Relaxed surfaces of SbTiNi2 (Fm-3m)

Miller indices refer to the conventional cell with roughly a = 6.0 Å. A slab's termination, or an adsorbate's site, needn't be the most stable one. Unless it was free, the lattice is the bulk crystal's, which may come from another functional.

A (110) slab (8 Ni, 4 Sb and 4 Ti atoms), relaxed in r2SCAN with the first 8 atoms held:
16
Lattice="4.2938 0 0 0 6.0723 0 0 0 21.1407" pbc="T T F"
Ti 2.147 0 9.497
Ni 0 1.518 9.497
Sb 2.147 3.036 9.497
Ni 0 4.554 9.497
Sb 0 0 11.644
Ni 2.147 1.518 11.644
Ti 0 3.036 11.644
Ni 2.147 4.554 11.644
Sb 0 0 7.178
Ti 0 3.036 7.395
Ni 2.147 1.626 7.496
Ni 2.147 4.446 7.496
Ni 0 1.41 13.645
Ni 0 4.663 13.645
Ti 2.147 0 13.745
Sb 2.147 3.036 13.963

A (110) slab (8 Ni, 4 Sb and 4 Ti atoms), relaxed in r2SCAN with the first 8 atoms held:
16
Lattice="4.2938 0 0 0 6.0723 0 0 0 21.1407" pbc="T T F"
Sb 0 0 5.928
Ti 0 3.036 6.145
Ni 2.147 1.626 6.246
Ni 2.147 4.446 6.246
Ti 2.147 0 8.247
Ni 0 1.518 8.247
Sb 2.147 3.036 8.247
Ni 0 4.554 8.247
Sb 0 0 10.295
Ti 0 3.036 10.422
Ni 2.147 1.64 10.515
Ni 2.147 4.432 10.515
Ni 0 1.394 12.333
Ni 0 4.679 12.333
Ti 2.147 0 12.456
Sb 2.147 3.036 12.813

A (110) slab with H added as an adsorbate (1 H, 16 Ni, 8 Sb and 8 Ti atoms), relaxed in r2SCAN with the first 16 atoms held:
33
Lattice="4.2938 6.0723 0 -4.2938 6.0723 0 0 0 21.1407" pbc="T T F"
Sb 0 0 5.928
Sb 0 6.072 5.928
Ti 0 3.036 6.145
Ti 0 9.109 6.145
Ni -2.147 4.446 6.246
Ni 2.147 4.446 6.246
Ni -2.147 7.699 6.246
Ni 2.147 7.699 6.246
Ni 0 1.518 8.247
Sb -2.147 3.036 8.247
Sb 2.147 3.036 8.247
Ni 0 4.554 8.247
Ti -2.147 6.072 8.247
Ti 2.147 6.072 8.247
Ni 0 7.59 8.247
Ni 0 10.627 8.247
Sb 0 0 10.292
Sb 0 6.072 10.274
Ti 0 3.026 10.424
Ti 0 9.119 10.424
Ni -2.134 4.452 10.564
Ni 2.134 4.452 10.564
Ni -2.134 7.692 10.564
Ni 2.134 7.692 10.564
Ni 0 4.681 12.34
Ni 0 7.464 12.34
Ni 0 1.354 12.355
Ni 0 10.791 12.355
Ti -2.152 6.072 12.499
Ti 2.152 6.072 12.499
Sb -2.147 3.036 12.822
Sb 2.147 3.036 12.822
H 0 6.072 13.349

A (110) slab (16 Ni, 8 Sb and 8 Ti atoms), relaxed in r2SCAN with the first 16 atoms held:
32
Lattice="4.2938 6.0723 0 -4.2938 6.0723 0 0 0 21.1407" pbc="T T F"
Sb 0 0 5.928
Sb 0 6.072 5.928
Ti 0 3.036 6.145
Ti 0 9.109 6.145
Ni -2.147 4.446 6.246
Ni 2.147 4.446 6.246
Ni -2.147 7.699 6.246
Ni 2.147 7.699 6.246
Ni 0 1.518 8.247
Sb -2.147 3.036 8.247
Sb 2.147 3.036 8.247
Ni 0 4.554 8.247
Ti -2.147 6.072 8.247
Ti 2.147 6.072 8.247
Ni 0 7.59 8.247
Ni 0 10.627 8.247
Sb 0 0 10.295
Sb 0 6.072 10.297
Ti 0 3.039 10.414
Ti 0 9.106 10.414
Ni -2.149 4.435 10.521
Ni 2.149 4.435 10.521
Ni -2.149 7.709 10.521
Ni 2.149 7.709 10.521
Ni 0 1.4 12.327
Ni 0 4.679 12.336
Ni 0 7.465 12.336
Ni 0 10.745 12.327
Ti -2.151 6.072 12.459
Ti 2.151 6.072 12.459
Sb -2.147 3.036 12.819
Sb 2.147 3.036 12.819
